Relaxed structures: R-3m NaTlO2(10-14) on F-43m GaAs(110)

3 cells of NaTlO2(10-14) on 3 of GaAs(110), with [20-2-1] along [1-1-2]; the film is strained by +3.9% and −2.8% in the plane and −0.1% along its normal. The learned potential PET-MAD placed the film on the substrate, for up to three pairs of terminations. DFT then relaxed up to 6 Å on each side of the interface, with the rest of the substrate held and the rest of the film rigid, and the same atoms of each slab alone.

The interface (36 As, 36 Ga, 30 Na, 60 O and 30 Tl atoms), relaxed in r2SCAN+rVV10:
192
Lattice="3.9949 5.6497 0 -7.9899 5.6497 0 0 0 60.48" pbc="T T F"
As -0.008 1.229 7.089
As -4.003 6.878 7.089
As -0.008 6.878 7.089
Ga -2.005 2.421 7.758
Ga -6 8.071 7.758
Ga -2.005 8.071 7.758
Ga -0.001 0.015 9.242
Ga -3.996 5.665 9.242
Ga -0.001 5.665 9.242
As -5.995 4.246 9.342
As -2 4.246 9.342
As 1.995 4.246 9.342
As -0.001 1.387 11.308
Ga -1.998 2.811 11.34
As -3.996 7.037 11.308
As -0.001 7.037 11.308
Ga -5.993 8.46 11.34
Ga -1.998 8.46 11.34
Ga 0 0 13.322
As -5.992 4.237 13.322
As -1.998 4.237 13.322
As 1.998 4.237 13.322
Ga -3.995 5.65 13.322
Ga 0 5.65 13.322
As 0 1.412 15.319
Ga -1.998 2.825 15.319
Ga 1.998 2.825 15.319
As -3.995 7.062 15.319
As 0 7.062 15.319
Ga -1.998 8.475 15.319
Ga 0 0 17.317
As -5.992 4.237 17.317
As -1.998 4.237 17.317
As 1.998 4.237 17.317
Ga -3.995 5.65 17.317
Ga 0 5.65 17.317
As 0 1.412 19.314
Ga -1.998 2.825 19.314
Ga 1.998 2.825 19.314
As -3.995 7.062 19.314
As 0 7.062 19.314
Ga -1.998 8.475 19.314
Ga 0 0 21.311
As -5.992 4.237 21.311
As -1.998 4.237 21.311
As 1.998 4.237 21.311
Ga -3.995 5.65 21.311
Ga 0 5.65 21.311
As 0 1.412 23.309
Ga -1.998 2.825 23.309
Ga 1.998 2.825 23.309
As -3.995 7.062 23.309
As 0 7.062 23.309
Ga -1.998 8.475 23.309
Ga 0.011 0.028 25.334
As -2.018 4.229 25.296
As 1.996 4.267 25.316
Ga -4.012 5.649 25.281
Ga -0.021 5.654 25.336
As -2.006 9.883 25.289
As -4.016 7.143 27.248
As 0.009 1.47 27.326
Ga -2.055 2.78 27.26
Ga 1.977 2.903 27.343
Ga -1.968 8.487 27.289
As -0.027 6.995 27.385
Ga -4.058 5.282 28.737
As -2.096 4.064 29.316
As 2.044 4.378 29.35
Ga -7.834 5.707 29.318
As -2.01 9.725 29.363
Ga -0.227 5.592 29.47
O 2.415 3.537 30.9
O 0.202 0.815 31.032
O -0.422 6.071 31.237
Na 1.775 6.626 31.748
Tl -5.74 7.051 31.753
Na -1.017 8.183 31.821
Tl -0.184 3.537 31.93
O -3.512 7.323 31.937
Tl -3.021 5.275 32.01
Na -3.588 9.781 31.962
O -5.325 4.89 32.203
O -2.687 3.186 32.264
O -5.915 7.191 34.098
Tl -5.38 4.884 34.405
O -3.107 5.296 34.394
O 1.709 6.356 34.395
Na -3.401 7.652 34.362
O -3.698 10.196 34.429
Tl -0.081 1.148 34.456
Tl -2.727 3.025 34.45
O -0.462 3.34 34.477
Na 1.892 3.922 34.473
Na -0.732 5.818 34.46
O -1.021 8.242 34.507
O -0.156 1.006 36.719
O -2.82 2.89 36.719
O -5.483 4.773 36.719
Na -0.419 3.452 36.774
O 1.98 4.013 36.829
Na -3.082 5.335 36.774
O -0.683 5.896 36.829
Tl 1.579 6.277 36.774
Na -5.745 7.218 36.774
O -3.346 7.78 36.829
Tl -1.084 8.16 36.774
Tl -3.747 10.043 36.774
Na -0.102 1.074 39.136
Na -2.765 2.958 39.136
Tl 1.896 3.899 39.135
Na -5.429 4.841 39.136
Tl -0.768 5.782 39.135
O 1.492 6.162 39.081
Tl -3.431 7.666 39.135
O -1.172 8.045 39.081
O -3.835 9.928 39.081
O -0.367 3.519 39.19
O -3.03 5.402 39.19
O -5.693 7.285 39.19
O 1.808 3.784 41.442
O -0.855 5.668 41.442
O -3.518 7.551 41.442
Tl -0.451 3.405 41.497
Tl -3.115 5.288 41.497
Na 1.546 6.23 41.497
Tl -5.778 7.171 41.497
Na -1.117 8.113 41.497
Na -3.781 9.996 41.497
O -0.05 1.142 41.552
O -2.714 3.025 41.552
O -5.377 4.908 41.552
O -0.539 3.29 43.804
O -3.202 5.174 43.804
O -5.865 7.057 43.804
Tl -0.135 1.028 43.858
Tl -2.798 2.911 43.858
Na 1.862 3.853 43.859
Tl -5.461 4.794 43.858
Na -0.801 5.736 43.859
O 1.598 6.297 43.913
Na -3.464 7.619 43.859
O -1.066 8.181 43.913
O -3.729 10.064 43.913
O -0.222 0.913 46.165
O -2.886 2.796 46.165
Na -0.485 3.358 46.22
O -5.549 4.679 46.165
Na -3.148 5.242 46.22
Tl 1.513 6.183 46.22
Na -5.811 7.125 46.22
Tl -1.15 8.066 46.22
Tl -3.813 9.95 46.22
O 1.914 3.92 46.275
O -0.749 5.803 46.275
O -3.413 7.686 46.275
O 1.426 6.069 48.527
O -1.238 7.952 48.527
O -3.901 9.835 48.527
Na -0.168 0.981 48.582
Na -2.831 2.864 48.582
O -0.433 3.426 48.636
Tl 1.83 3.806 48.581
Na -5.495 4.748 48.582
O -3.096 5.309 48.636
Tl -0.834 5.689 48.581
O -5.759 7.192 48.636
Tl -3.497 7.572 48.581
Tl -0.518 3.312 50.941
O 1.748 3.689 50.905
Tl -3.181 5.195 50.941
O -0.916 5.572 50.905
Na 1.487 6.145 50.925
Tl -5.845 7.078 50.941
O -3.579 7.455 50.905
Na -1.176 8.029 50.925
Na -3.839 9.912 50.925
O -0.111 1.067 50.952
O -2.774 2.95 50.952
O -5.437 4.833 50.952
Tl -0.226 0.899 53.268
Tl -2.889 2.782 53.268
O -0.634 3.151 53.272
Na 1.834 3.807 53.335
Tl -5.552 4.665 53.268
O -3.297 5.035 53.272
Na -0.829 5.69 53.335
O -5.961 6.918 53.272
Na -3.492 7.574 53.335
O 1.58 6.274 53.364
O -1.083 8.158 53.364
O -3.747 10.041 53.364

The strained slab of R-3m NaTlO2(10-14) alone (30 Na, 60 O and 30 Tl atoms), relaxed in r2SCAN+rVV10:
120
Lattice="3.9949 5.6497 0 -7.9899 5.6497 0 0 0 34.56" pbc="T T F"
O 1.801 3.808 6.598
O -0.863 5.691 6.597
Na 1.534 6.272 6.623
O -3.526 7.574 6.598
Na -1.13 8.156 6.621
Na -3.793 10.039 6.622
O 0.004 1.297 6.682
O -2.66 3.18 6.682
Tl -0.395 3.54 6.69
O -5.323 5.064 6.682
Tl -3.058 5.423 6.691
Tl -5.722 7.307 6.691
Tl -0.105 1.131 9.012
Tl -2.768 3.014 9.012
O -0.516 3.373 8.995
Na 1.885 3.94 9.036
Tl -5.432 4.897 9.012
O -3.179 5.257 8.994
Na -0.777 5.823 9.036
O 1.626 6.404 9.05
O -5.842 7.14 8.995
Na -3.441 7.706 9.036
O -1.037 8.288 9.05
O -3.7 10.171 9.05
O -0.19 1.017 11.321
O -2.853 2.9 11.321
O -5.517 4.784 11.321
Na -0.452 3.462 11.376
O 1.946 4.024 11.43
Na -3.115 5.346 11.376
O -0.717 5.907 11.43
Tl 1.546 6.287 11.376
Na -5.779 7.229 11.376
O -3.38 7.79 11.43
Tl -1.118 8.171 11.376
Tl -3.781 10.054 11.376
Na -0.136 1.085 13.737
Na -2.799 2.968 13.737
Tl 1.862 3.91 13.737
Na -5.462 4.852 13.737
Tl -0.801 5.793 13.737
O 1.458 6.173 13.682
Tl -3.465 7.676 13.737
O -1.205 8.056 13.682
O -3.868 9.939 13.682
O -0.4 3.53 13.792
O -3.064 5.413 13.792
O -5.727 7.296 13.792
O 1.775 3.795 16.044
O -0.889 5.678 16.044
O -3.552 7.562 16.044
Tl -0.485 3.416 16.099
Tl -3.148 5.299 16.099
Na 1.512 6.241 16.099
Tl -5.812 7.182 16.099
Na -1.151 8.124 16.099
Na -3.814 10.007 16.099
O -0.084 1.152 16.153
O -2.747 3.036 16.153
O -5.411 4.919 16.153
O -0.572 3.301 18.406
O -3.236 5.184 18.406
O -5.899 7.068 18.406
Tl -0.168 1.038 18.46
Tl -2.832 2.922 18.46
Na 1.829 3.863 18.46
Tl -5.495 4.805 18.46
Na -0.835 5.747 18.46
O 1.564 6.308 18.515
Na -3.498 7.63 18.46
O -1.099 8.191 18.515
O -3.763 10.074 18.515
O -0.256 0.924 20.767
O -2.919 2.807 20.767
Na -0.518 3.369 20.822
O -5.582 4.69 20.767
Na -3.181 5.253 20.822
Tl 1.48 6.194 20.822
Na -5.845 7.136 20.822
Tl -1.184 8.077 20.822
Tl -3.847 9.96 20.822
O 1.88 3.931 20.876
O -0.783 5.814 20.876
O -3.446 7.697 20.876
O 1.392 6.079 23.129
O -1.271 7.963 23.129
O -3.934 9.846 23.129
Na -0.202 0.992 23.183
Na -2.865 2.875 23.183
O -0.466 3.437 23.238
Tl 1.796 3.817 23.183
Na -5.528 4.758 23.183
O -3.13 5.32 23.238
Tl -0.867 5.7 23.183
O -5.793 7.203 23.238
Tl -3.531 7.583 23.183
Tl -0.552 3.322 25.543
O 1.714 3.7 25.507
Tl -3.215 5.206 25.543
O -0.949 5.583 25.507
Na 1.454 6.156 25.527
Tl -5.878 7.089 25.543
O -3.613 7.466 25.507
Na -1.21 8.039 25.527
Na -3.873 9.922 25.527
O -0.144 1.077 25.553
O -2.807 2.961 25.553
O -5.471 4.844 25.553
Tl -0.259 0.909 27.87
Tl -2.922 2.793 27.87
O -0.668 3.162 27.874
Na 1.801 3.818 27.937
Tl -5.586 4.676 27.87
O -3.331 5.045 27.874
Na -0.863 5.701 27.937
O -5.994 6.929 27.874
Na -3.526 7.584 27.937
O 1.546 6.285 27.965
O -1.117 8.168 27.965
O -3.78 10.052 27.965
